Relaxed structures from a DFT study of a Si dangling bond (backed by three O) near the interface of SiO2 on Si0.75Ge0.25(001) strained to Si

They can include metastable forms and reference structures, such as a clean host or a free molecule. Learned potentials proposed many of the starting structures, and made any amorphous part.

A reaction's end (FGe20H7O70Si113), relaxed in r2SCAN:
211
Lattice="10.8886 0 0 0 10.8886 0 0.5327 0.1803 30.2467" pbc="T T T"
O 8.333 2.719 0.24
O 2.823 8.206 0.154
Si 4.411 4.122 0.634
Si 1.665 7.112 0.596
Si 3.946 9.327 0.628
Si 1.296 1.284 0.702
Si 9.154 9.116 0.737
Si 7.255 1.576 0.753
Si 9.45 3.788 0.827
Si 7.463 7.389 0.751
Si 2.818 5.421 1.842
Si 5.59 8.209 1.937
Si 2.837 0.048 1.969
Si 5.69 2.777 2.05
Si 8.329 5.533 1.959
Si 0.102 8.214 1.964
Si 8.296 10.859 2.086
Si 0.05 2.608 2.167
Si 4.223 1.412 3.322
Si 1.504 4.074 3.309
Si 4.209 6.782 3.254
Si 1.477 9.564 3.34
Si 7.007 4.16 3.392
Si 9.705 6.814 3.37
Si 6.858 9.558 3.402
Si 9.615 1.285 3.514
Si 2.875 8.178 4.648
Si 2.879 2.767 4.705
Ge 5.537 5.453 4.738
Si 8.301 8.194 4.705
Ge 5.514 0.028 4.784
Si 8.315 2.763 4.775
Ge 0.144 5.415 4.752
Ge 0.127 10.828 4.836
Ge 1.522 1.403 6.145
Ge 1.538 6.839 6.123
Ge 6.947 6.847 6.14
Si 4.157 9.506 6.135
Ge 6.933 1.417 6.171
Si 4.193 4.085 6.151
Si 9.665 4.066 6.175
Si 9.612 9.484 6.185
Si 5.548 2.762 7.545
Si 8.304 5.435 7.516
Si 2.87 5.452 7.535
Si 5.544 8.199 7.523
Si 11.005 8.157 7.525
Si 2.845 10.879 7.527
Si 8.294 10.892 7.541
Si 11.017 2.731 7.553
Si 4.185 1.386 8.868
Si 9.638 1.375 8.913
Si 1.514 4.075 8.89
Si 6.948 4.089 8.895
Si 4.204 6.835 8.906
Si 9.651 6.796 8.877
Si 1.476 9.519 8.882
Si 6.916 9.541 8.89
Si 8.293 8.167 10.216
Si 2.88 2.743 10.267
Si 8.297 2.75 10.288
Ge 5.57 5.442 10.288
Ge 11.001 5.408 10.268
Si 2.846 8.204 10.271
Ge 5.523 10.914 10.267
Ge 10.992 10.862 10.293
Si 9.591 9.476 11.645
Ge 1.529 1.375 11.677
Ge 6.889 1.42 11.701
Si 4.215 4.071 11.693
Si 9.651 4.068 11.701
Ge 1.509 6.797 11.671
Ge 6.973 6.836 11.694
Si 4.16 9.571 11.679
Si 11.033 2.722 13.045
Si 10.93 8.105 13.008
Si 5.548 8.238 12.994
Si 8.22 10.827 12.987
Si 2.905 5.435 13.066
Si 8.329 5.434 13.094
Si 2.853 10.907 13.132
Si 5.532 2.784 13.161
Si 9.602 1.294 14.252
Si 1.412 9.436 14.314
Si 1.546 4.061 14.407
Si 4.26 6.889 14.371
Si 6.868 9.531 14.425
Si 6.971 4.138 14.504
Si 9.639 6.8 14.501
Si 4.177 1.421 14.559
Si 10.889 10.754 15.587
Si 8.366 2.653 15.705
Si 2.795 8.161 15.699
Ge 11.08 5.408 15.822
Ge 5.76 5.741 15.842
Si 8.254 8.218 15.799
Si 3.018 2.977 15.941
Ge 5.567 10.916 15.908
O 1.064 0.876 16.322
Si 10.071 3.61 16.99
Si 4.198 4.604 17.083
Si 1.805 6.577 17.121
Si 3.943 9.612 17.099
Si 9.4 9.757 17.083
Si 7.285 1.164 17.153
O 2.315 2.628 17.443
Si 0.81 2.003 17.458
Ge 6.92 7.186 17.498
O 8.36 10.91 17.648
O 3.019 5.609 17.651
H 3.012 10.538 17.801
O 5.001 3.977 18.355
H 9.643 3.977 18.352
O 1.097 7.225 18.437
O 9.979 8.969 18.402
O 6.788 2.01 18.459
Si 5.323 8.565 18.618
O 0.346 1.227 18.801
Si 6.309 3.413 19.109
O 7.537 4.48 19.134
O 9.579 6.411 19.156
Si 10.611 7.674 19.152
Si 7.999 6.032 19.368
O 5.922 9.858 19.457
O 4.75 7.533 19.771
Si 10.945 1.214 20.385
O 5.849 3.138 20.619
O 9.357 1.141 20.736
O 10.982 8.133 20.653
O 4.695 0.803 21.05
O 0.675 2.575 20.974
O 7.753 6.334 20.96
Si 5.662 10.404 20.966
O 0.735 10.746 20.98
O 3.265 2.951 21.258
Si 4.569 7.675 21.381
Si 4.74 2.36 21.489
O 1.618 4.977 21.601
Si 10.956 9.417 21.634
O 7.082 10.83 21.57
O 3.045 7.277 21.748
Si 1.801 3.365 21.802
O 4.932 9.205 21.787
Si 8.617 0.257 21.89
O 9.409 9.737 21.998
O 5.537 6.684 22.204
Si 7.038 6.127 22.407
Si 2.345 6.066 22.556
O 7.016 4.571 22.88
O 5.221 2.569 23.021
O 0.899 9.038 22.956
O 8.667 1.069 23.272
O 1.562 2.934 23.347
O 3.497 5.238 23.337
O 7.741 6.991 23.586
O 1.348 6.615 23.699
Si 6.218 3.541 23.857
H 1.351 10.923 23.915
H 0.786 1.417 24.129
H 2.039 3.387 24.056
Si 0.702 8.015 24.185
O 0.594 0.484 24.297
O 10.051 7.758 24.503
O 7.182 2.604 24.742
Si 8.067 1.248 24.752
O 5.364 4.43 24.908
Si 3.931 5.153 24.885
Si 8.601 7.242 24.935
O 7.177 10.822 25.14
O 2.765 4.228 25.543
O 1.428 8.599 25.488
O 4.021 6.614 25.55
O 8.731 5.837 25.749
O 9.275 1.481 25.79
O 7.969 8.393 25.891
O 5.448 8.836 25.946
Si 6.887 9.577 26.143
F 2.91 10.654 26.068
O 0.747 2.745 26.372
Si 4.546 7.683 26.652
Si 2.139 9.416 26.671
Si 2.032 3.6 26.844
Si 10.157 2.265 26.878
O 9.368 3.643 27.244
Si 8.972 5.217 27.228
O 3.26 8.426 27.308
O 3.103 2.652 27.587
O 6.928 10.202 27.645
O 5.288 4.168 27.653
O 1.63 4.83 27.803
O 5.394 6.845 27.756
O 1.085 9.962 27.752
O 10.179 6.07 27.931
O 5.363 1.464 27.967
O 10.382 1.223 28.107
O 7.601 5.389 28.059
Si 4.563 2.837 28.25
Si 6.019 5.461 28.329
Si 6.153 0.253 28.712
Si 0.58 5.566 28.783
Si 11.039 10.788 28.786
O 9.928 9.775 29.406
O 1.38 6.769 29.507
O 5.109 10.212 29.534
H 7.708 7.338 29.563
O 7.223 0.959 29.691
O 4.425 3.131 29.84
O 10.925 4.483 29.845
O 5.764 5.383 29.935
H 2.349 2.43 29.979
O 1.006 0.341 30.08

A reaction's end (FGe20H7O70Si113), relaxed in r2SCAN:
211
Lattice="10.8886 0 0 0 10.8886 0 0.5327 0.1803 30.2467" pbc="T T T"
O 2.858 8.21 0.14
O 8.36 2.736 0.271
Si 4.4 4.13 0.622
Si 1.688 7.128 0.584
Si 3.986 9.323 0.635
Si 1.245 1.265 0.658
Si 7.286 1.586 0.769
Si 7.435 7.377 0.798
Si 9.111 9.104 0.781
Si 9.462 3.81 0.869
Si 2.821 5.431 1.845
Si 2.827 0.057 1.919
Si 5.682 2.775 2.033
Si 8.321 5.534 1.995
Si 0.103 8.213 1.952
Si 5.577 8.201 1.991
Si 8.288 10.862 2.123
Si 0.067 2.606 2.174
Si 4.21 1.409 3.302
Si 1.51 4.077 3.314
Si 4.202 6.772 3.283
Si 1.482 9.569 3.319
Si 6.993 4.149 3.399
Si 9.713 6.82 3.38
Si 6.852 9.562 3.433
Si 9.625 1.29 3.526
Si 2.886 2.768 4.703
Si 2.867 8.183 4.652
Si 8.309 8.198 4.718
Ge 5.496 0.036 4.789
Si 8.312 2.761 4.782
Ge 0.146 5.415 4.758
Ge 5.536 5.443 4.755
Ge 0.138 10.825 4.834
Ge 1.528 1.403 6.146
Ge 1.537 6.842 6.129
Ge 6.952 6.845 6.145
Si 4.151 9.508 6.141
Ge 6.928 1.416 6.176
Si 4.194 4.078 6.163
Si 9.664 4.067 6.177
Si 9.622 9.487 6.193
Si 8.307 5.435 7.523
Si 2.871 5.453 7.539
Si 5.546 8.2 7.523
Si 11.007 8.158 7.535
Si 2.845 10.88 7.534
Si 8.295 10.892 7.543
Si 11.018 2.73 7.552
Si 5.551 2.76 7.556
Si 4.188 1.383 8.875
Si 9.64 1.376 8.914
Si 1.515 4.074 8.892
Si 6.953 4.089 8.902
Si 4.208 6.836 8.907
Si 9.654 6.795 8.884
Si 1.48 9.52 8.89
Si 6.919 9.539 8.892
Si 8.296 8.166 10.221
Si 2.883 2.743 10.27
Si 8.303 2.75 10.293
Ge 5.574 5.444 10.291
Ge 11.005 5.405 10.273
Si 2.853 8.204 10.275
Ge 5.527 10.911 10.271
Ge 10.995 10.864 10.296
Si 9.596 9.476 11.646
Ge 1.533 1.375 11.68
Ge 6.894 1.418 11.703
Si 4.22 4.072 11.693
Si 9.658 4.066 11.707
Ge 1.516 6.795 11.673
Ge 6.977 6.835 11.699
Si 4.168 9.569 11.685
Si 10.937 8.105 13.007
Si 5.556 8.237 13
Si 8.225 10.825 12.988
Si 11.04 2.72 13.052
Si 2.912 5.435 13.07
Si 8.335 5.433 13.098
Si 2.859 10.907 13.135
Si 5.537 2.785 13.16
Si 9.607 1.289 14.254
Si 1.419 9.432 14.315
Si 1.556 4.06 14.41
Si 4.267 6.888 14.376
Si 6.881 9.528 14.43
Si 6.977 4.135 14.505
Si 9.649 6.801 14.5
Si 4.185 1.423 14.559
Si 10.897 10.751 15.589
Si 8.374 2.652 15.705
Si 2.803 8.161 15.704
Ge 11.091 5.413 15.82
Ge 5.768 5.739 15.844
Si 8.273 8.219 15.806
Si 3.026 2.976 15.946
Ge 5.58 10.921 15.902
O 1.075 0.888 16.3
Si 10.077 3.618 16.984
Si 4.206 4.604 17.086
Si 1.813 6.577 17.128
Si 3.957 9.619 17.09
Si 9.418 9.756 17.099
Si 7.299 1.161 17.152
Si 0.812 2.007 17.443
O 2.319 2.625 17.447
Ge 6.939 7.177 17.499
O 3.026 5.608 17.656
O 8.369 10.905 17.654
H 3.031 10.542 17.805
H 9.651 3.984 18.348
O 5.013 3.979 18.357
O 1.102 7.215 18.448
O 9.992 8.969 18.426
O 6.798 2.007 18.456
Si 5.342 8.568 18.598
O 11.209 1.211 18.765
Si 6.316 3.406 19.111
O 7.546 4.473 19.149
O 9.586 6.418 19.197
Si 10.627 7.673 19.175
Si 8.004 6.026 19.384
O 5.947 9.852 19.452
O 4.745 7.538 19.741
Si 10.912 1.235 20.348
O 5.845 3.115 20.615
O 9.32 1.174 20.699
O 11.029 8.136 20.673
O 0.656 2.597 20.911
Si 5.635 10.412 20.945
O 4.64 0.792 20.996
O 7.74 6.319 20.976
O 0.694 10.778 20.974
O 3.25 2.97 21.215
Si 4.548 7.677 21.346
Si 4.707 2.344 21.455
O 1.584 4.964 21.611
Si 10.921 9.444 21.617
O 7.027 10.901 21.58
O 3.018 7.282 21.693
Si 8.584 0.267 21.836
Si 1.781 3.348 21.782
O 4.919 9.203 21.765
O 9.343 9.725 21.876
O 5.498 6.673 22.171
Si 6.988 6.104 22.402
Si 2.319 6.082 22.519
O 6.949 4.548 22.869
O 5.183 2.517 22.996
O 0.778 9.175 23.021
O 8.737 1.006 23.257
O 1.56 2.834 23.301
O 3.472 5.276 23.32
O 1.313 6.683 23.625
O 7.657 6.953 23.608
Si 6.171 3.495 23.835
H 1.935 3.338 24.032
Si 0.63 8.04 24.159
O 9.98 7.733 24.434
Si 8.093 1.226 24.716
O 7.182 2.565 24.683
O 5.292 4.349 24.897
Si 3.901 5.159 24.864
Si 8.556 7.207 24.928
O 7.214 10.799 25.12
H 2.339 0.317 25.444
O 2.677 4.305 25.516
O 4.064 6.615 25.532
O 1.316 8.559 25.509
O 9.336 1.475 25.723
O 8.73 5.808 25.742
O 7.946 8.358 25.897
O 5.437 8.87 25.988
Si 6.9 9.574 26.148
O 2.767 10.701 26.141
O 0.788 2.688 26.406
Si 4.541 7.686 26.655
Si 2.029 9.344 26.714
Si 2.055 3.603 26.835
Si 10.168 2.242 26.872
O 9.38 3.622 27.231
Si 8.999 5.206 27.225
O 3.217 8.393 27.283
O 3.22 2.675 27.451
O 6.998 10.227 27.628
H 3.095 0.477 27.673
O 5.384 4.163 27.655
O 5.398 6.846 27.755
O 0.921 9.791 27.801
O 1.665 4.764 27.871
O 10.236 6.044 27.886
O 5.443 1.472 28.003
O 10.354 1.16 28.069
O 7.648 5.424 28.081
Si 4.625 2.845 28.237
Si 6.059 5.478 28.338
F 3.09 0.305 28.607
Si 6.244 0.252 28.734
Si 0.607 5.561 28.796
Si 10.948 10.725 28.816
O 9.803 9.757 29.44
O 1.417 6.776 29.487
H 7.686 7.347 29.607
O 5.312 10.145 29.601
O 7.326 0.986 29.673
O 4.375 3.17 29.808
H 2.245 2.405 29.899
O 10.913 4.531 29.881
O 5.778 5.389 29.939
O 0.849 0.325 30.139

A reaction's end (FGe20H5O69Si113), relaxed in r2SCAN:
208
Lattice="10.8886 0 0 0 10.8886 0 0.5327 0.1803 30.2467" pbc="T T T"
O 2.818 8.199 0.149
O 8.334 2.708 0.241
Si 4.41 4.118 0.64
Si 1.661 7.102 0.592
Si 3.94 9.32 0.625
Si 1.29 1.282 0.709
Si 9.148 9.105 0.746
Si 7.254 1.566 0.756
Si 9.45 3.778 0.829
Si 7.458 7.379 0.756
Si 2.817 5.417 1.845
Si 5.585 8.205 1.937
Si 2.833 0.041 1.969
Si 8.329 5.524 1.96
Si 0.101 8.204 1.964
Si 5.69 2.771 2.051
Si 8.295 10.852 2.092
Si 0.051 2.607 2.175
Si 4.221 1.406 3.322
Si 1.505 4.072 3.315
Si 4.209 6.778 3.256
Si 1.475 9.555 3.34
Si 7.008 4.153 3.394
Si 9.705 6.807 3.372
Si 6.856 9.552 3.404
Si 9.616 1.279 3.517
Si 2.881 2.762 4.706
Ge 5.539 5.448 4.739
Si 2.876 8.174 4.651
Si 8.301 8.188 4.706
Si 8.316 2.758 4.778
Ge 0.145 5.412 4.757
Ge 0.129 10.822 4.838
Ge 5.513 10.912 4.786
Ge 1.524 1.397 6.147
Ge 1.541 6.836 6.126
Ge 6.949 6.842 6.141
Si 4.159 9.502 6.137
Ge 6.935 1.412 6.173
Si 4.196 4.081 6.152
Si 9.667 4.061 6.177
Si 9.614 9.478 6.187
Si 5.552 2.759 7.547
Si 2.874 5.448 7.537
Si 8.307 5.432 7.518
Si 5.548 8.196 7.525
Si 11.008 8.155 7.528
Si 2.848 10.875 7.529
Si 8.297 10.888 7.543
Si 11.02 2.727 7.555
Si 4.188 1.383 8.869
Si 9.642 1.371 8.914
Si 1.518 4.071 8.891
Si 6.953 4.086 8.898
Si 4.208 6.832 8.907
Si 9.655 6.793 8.879
Si 1.481 9.516 8.885
Si 6.92 9.537 8.892
Si 8.298 8.164 10.218
Si 2.885 2.741 10.269
Si 8.303 2.748 10.29
Ge 5.576 5.44 10.289
Ge 11.007 5.405 10.27
Si 2.853 8.202 10.273
Ge 5.527 10.912 10.268
Ge 10.998 10.861 10.294
Si 9.598 9.475 11.645
Ge 1.536 1.373 11.679
Ge 6.893 1.418 11.702
Si 4.221 4.07 11.693
Si 9.659 4.065 11.704
Ge 1.516 6.794 11.672
Ge 6.979 6.834 11.696
Si 4.167 9.569 11.682
Si 11.041 2.72 13.048
Si 10.939 8.105 13.007
Si 5.558 8.238 12.997
Si 8.225 10.825 12.986
Si 2.913 5.434 13.068
Si 8.337 5.433 13.096
Si 2.861 10.906 13.134
Si 5.538 2.784 13.162
Si 9.607 1.29 14.251
Si 1.421 9.433 14.315
Si 1.557 4.059 14.409
Si 4.27 6.888 14.372
Si 6.88 9.53 14.43
Si 6.978 4.137 14.504
Si 9.649 6.802 14.499
Si 4.186 1.421 14.562
Si 10.898 10.754 15.587
Si 8.375 2.653 15.703
Si 2.807 8.161 15.701
Ge 11.092 5.413 15.818
Ge 5.771 5.743 15.844
Si 8.273 8.222 15.804
Si 3.027 2.976 15.946
Ge 5.58 10.919 15.908
O 1.074 0.893 16.297
Si 10.078 3.62 16.982
Si 4.21 4.605 17.084
Si 1.816 6.577 17.122
Si 3.957 9.614 17.099
Si 9.419 9.76 17.096
Si 7.3 1.165 17.155
Si 0.811 2.009 17.444
O 2.319 2.627 17.447
Ge 6.939 7.187 17.502
O 3.03 5.609 17.652
O 8.37 10.908 17.653
H 3.025 10.54 17.801
H 9.649 3.987 18.344
O 5.019 3.982 18.352
O 1.108 7.221 18.439
O 9.996 8.973 18.418
O 6.805 2.015 18.458
Si 5.343 8.573 18.618
O 11.201 1.211 18.762
Si 6.322 3.415 19.112
O 7.55 4.484 19.148
O 9.594 6.424 19.19
Si 10.635 7.679 19.17
Si 8.012 6.037 19.379
O 5.936 9.87 19.458
O 4.769 7.541 19.769
Si 10.921 1.253 20.35
O 5.85 3.13 20.615
O 9.332 1.199 20.717
O 11.044 8.148 20.663
O 0.673 2.627 20.877
O 4.645 0.812 21.013
O 7.746 6.342 20.966
Si 5.638 10.431 20.955
O 0.699 10.794 20.973
O 3.259 2.998 21.237
Si 4.571 7.687 21.377
Si 4.715 2.366 21.468
O 1.589 4.99 21.627
Si 10.929 9.454 21.61
O 7.036 10.922 21.573
O 3.046 7.285 21.728
Si 8.594 0.273 21.838
Si 1.779 3.368 21.784
O 4.934 9.219 21.781
O 9.347 9.728 21.854
O 5.53 6.697 22.212
Si 7.027 6.128 22.409
Si 2.334 6.089 22.552
O 6.998 4.569 22.868
O 5.207 2.552 23.002
O 0.774 9.178 23.013
O 8.746 0.98 23.276
O 1.506 2.84 23.282
O 3.475 5.259 23.346
O 7.731 6.982 23.593
O 1.344 6.707 23.663
Si 6.211 3.52 23.832
H 1.982 3.215 24.03
Si 0.669 8.077 24.184
O 10.033 7.757 24.523
Si 8.091 1.218 24.726
O 7.211 2.576 24.678
O 5.353 4.391 24.897
Si 3.922 5.127 24.884
Si 8.587 7.23 24.944
O 7.186 10.809 25.135
O 2.76 4.198 25.538
O 1.386 8.641 25.502
O 4.025 6.581 25.571
O 9.316 1.441 25.756
O 8.717 5.822 25.751
O 7.953 8.377 25.906
O 5.438 8.83 25.937
Si 6.877 9.569 26.142
F 2.862 10.682 26.081
O 0.752 2.706 26.382
Si 4.544 7.672 26.65
Si 2.13 9.422 26.685
Si 2.031 3.578 26.841
Si 10.154 2.247 26.871
O 9.352 3.619 27.22
Si 8.962 5.197 27.226
O 3.255 8.424 27.295
O 3.1 2.639 27.597
O 6.916 10.2 27.64
O 5.272 4.173 27.655
O 1.618 4.813 27.791
O 5.399 6.852 27.765
O 1.083 9.96 27.778
O 10.17 6.045 27.931
O 5.369 1.469 27.972
O 10.355 1.203 28.103
O 7.594 5.368 28.062
Si 4.559 2.836 28.255
Si 6.013 5.46 28.333
Si 6.149 0.25 28.713
Si 0.576 5.547 28.779
Si 11.022 10.783 28.802
O 9.916 9.762 29.414
O 1.379 6.751 29.503
O 5.1 10.21 29.531
H 7.709 7.33 29.566
O 7.223 0.944 29.696
O 4.423 3.128 29.846
O 10.926 4.464 29.843
O 5.76 5.382 29.94
H 2.346 2.418 29.978
O 0.975 0.349 30.098

A reaction's end (FGe20H7O70Si113), relaxed in HSE06:
211
Lattice="10.8886 0 0 0 10.8886 0 0.5327 0.1803 30.2467" pbc="T T T"
O 2.83 8.197 0.183
O 8.331 2.72 0.271
Si 4.415 4.128 0.645
Si 1.672 7.106 0.62
Si 1.3 1.27 0.712
Si 3.951 9.319 0.652
Si 7.255 1.573 0.772
Si 7.473 7.387 0.783
Si 9.164 9.117 0.759
Si 9.45 3.784 0.851
Si 2.829 5.423 1.862
Si 2.832 0.035 1.986
Si 8.332 5.528 1.984
Si 0.107 8.208 1.982
Si 5.596 8.205 1.957
Si 5.686 2.774 2.059
Si 8.298 10.857 2.101
Si 0.057 2.599 2.175
Si 4.219 1.408 3.33
Si 1.511 4.067 3.316
Si 4.214 6.782 3.271
Si 7.005 4.154 3.403
Si 9.709 6.811 3.385
Si 1.478 9.555 3.357
Si 6.863 9.555 3.413
Si 9.619 1.283 3.523
Si 2.882 2.763 4.712
Ge 5.539 5.449 4.749
Si 2.879 8.175 4.66
Si 8.304 8.192 4.713
Si 8.317 2.761 4.78
Ge 0.149 5.408 4.758
Ge 0.127 10.824 4.845
Ge 5.514 10.915 4.79
Ge 1.542 6.834 6.13
Ge 6.949 6.844 6.147
Si 4.159 9.504 6.142
Ge 1.524 1.4 6.152
Ge 6.935 1.414 6.175
Si 4.193 4.08 6.158
Si 9.667 4.062 6.178
Si 9.612 9.48 6.193
Si 5.55 2.76 7.546
Si 2.872 5.447 7.54
Si 8.308 5.431 7.518
Si 5.545 8.198 7.527
Si 11.005 8.154 7.526
Si 2.848 10.875 7.53
Si 8.295 10.888 7.544
Si 11.016 2.729 7.556
Si 4.186 1.384 8.865
Si 9.637 1.373 8.911
Si 1.515 4.072 8.889
Si 6.951 4.085 8.892
Si 4.204 6.834 8.905
Si 9.652 6.794 8.875
Si 1.478 9.515 8.879
Si 6.917 9.538 8.89
Si 8.294 8.164 10.21
Si 2.882 2.74 10.26
Si 8.297 2.747 10.284
Ge 5.572 5.439 10.281
Ge 11.002 5.407 10.264
Si 2.846 8.202 10.266
Ge 5.524 10.912 10.264
Ge 10.993 10.859 10.286
Si 9.592 9.472 11.636
Ge 1.531 1.372 11.667
Ge 6.889 1.418 11.699
Si 4.215 4.068 11.682
Si 9.65 4.066 11.691
Ge 1.509 6.796 11.669
Ge 6.973 6.835 11.686
Si 4.157 9.57 11.67
Si 11.032 2.721 13.028
Si 10.928 8.108 13.001
Si 5.544 8.237 12.98
Si 8.223 10.82 12.978
Si 2.909 5.431 13.055
Si 8.328 5.431 13.081
Si 2.853 10.904 13.122
Si 5.528 2.784 13.152
Si 9.608 1.292 14.234
Si 1.413 9.437 14.306
Si 1.546 4.056 14.386
Si 4.259 6.888 14.357
Si 6.864 9.526 14.408
Si 4.173 1.419 14.547
Si 6.968 4.137 14.486
Si 9.632 6.801 14.483
Si 10.884 10.753 15.574
Si 8.365 2.649 15.673
Si 2.797 8.157 15.685
Ge 11.08 5.407 15.79
Ge 5.76 5.742 15.828
Si 8.238 8.208 15.782
Si 3.007 2.973 15.923
Ge 5.566 10.912 15.888
O 1.046 0.858 16.341
Si 10.064 3.612 16.953
Si 7.287 1.165 17.124
Si 4.192 4.6 17.06
Si 1.802 6.57 17.099
Si 3.946 9.608 17.084
Si 9.387 9.749 17.052
Si 0.798 2.01 17.449
O 2.302 2.628 17.419
Ge 6.915 7.18 17.496
O 3.014 5.604 17.625
O 8.358 10.909 17.614
H 3.015 10.536 17.779
O 5.006 3.977 18.325
H 9.621 3.996 18.304
O 6.794 2.022 18.421
O 1.083 7.213 18.408
O 9.973 8.955 18.36
Si 5.319 8.568 18.614
O 0.331 1.275 18.808
Si 6.307 3.412 19.085
O 7.532 4.479 19.129
Si 10.607 7.675 19.127
O 9.573 6.417 19.159
Si 7.998 6.026 19.37
O 5.914 9.861 19.449
O 4.748 7.545 19.772
Si 10.935 1.244 20.39
O 5.837 3.124 20.587
O 10.992 8.157 20.615
O 9.35 1.175 20.751
O 4.676 0.802 21.031
O 0.67 2.595 20.989
O 7.756 6.317 20.963
Si 5.654 10.414 20.953
O 0.719 10.769 20.968
O 3.26 2.96 21.242
Si 4.577 7.688 21.381
Si 4.729 2.358 21.464
O 7.07 10.859 21.549
O 1.627 4.993 21.606
Si 10.941 9.432 21.602
Si 1.806 3.382 21.801
O 3.057 7.288 21.752
O 4.937 9.216 21.784
Si 8.606 0.263 21.877
O 9.388 9.738 21.94
O 5.552 6.706 22.203
Si 7.042 6.127 22.41
Si 2.349 6.085 22.559
O 6.991 4.574 22.882
O 0.859 9.058 22.939
O 5.214 2.564 22.992
O 8.667 1.024 23.284
O 1.581 2.951 23.345
O 3.491 5.259 23.351
O 7.757 6.973 23.592
O 1.343 6.644 23.685
Si 6.2 3.527 23.843
H 1.359 10.908 23.915
H 0.877 1.441 24.092
H 2.031 3.419 24.058
Si 0.691 8.038 24.174
O 0.653 0.528 24.313
O 10.05 7.769 24.518
O 7.172 2.588 24.71
Si 8.063 1.24 24.753
O 5.336 4.387 24.907
Si 3.924 5.147 24.894
Si 8.604 7.244 24.944
O 7.173 10.825 25.167
O 1.432 8.63 25.463
O 2.741 4.248 25.552
O 4.051 6.601 25.561
O 9.267 1.501 25.787
O 8.746 5.848 25.768
O 7.96 8.395 25.89
O 5.447 8.832 25.977
F 2.924 10.652 26.105
Si 6.883 9.577 26.164
O 0.743 2.755 26.401
Si 4.546 7.673 26.668
Si 2.135 9.412 26.673
Si 10.151 2.267 26.883
Si 2.03 3.607 26.859
Si 8.979 5.22 27.243
O 9.362 3.644 27.255
O 3.242 8.402 27.3
O 3.117 2.669 27.586
O 5.316 4.16 27.67
O 6.92 10.202 27.664
O 1.633 4.825 27.831
O 5.384 6.837 27.779
O 1.073 9.945 27.751
O 5.356 1.462 28.004
O 10.187 6.061 27.951
O 10.371 1.203 28.094
O 7.607 5.406 28.067
Si 4.568 2.844 28.265
Si 6.028 5.46 28.345
Si 6.153 0.252 28.736
Si 0.583 5.559 28.808
Si 11.037 10.781 28.785
O 9.938 9.772 29.429
O 1.386 6.754 29.538
H 7.724 7.33 29.597
O 5.119 10.21 29.566
O 7.223 0.957 29.712
O 4.412 3.155 29.848
O 10.92 4.485 29.871
O 5.778 5.38 29.95
H 2.386 2.416 30.01
O 1.012 0.351 30.065
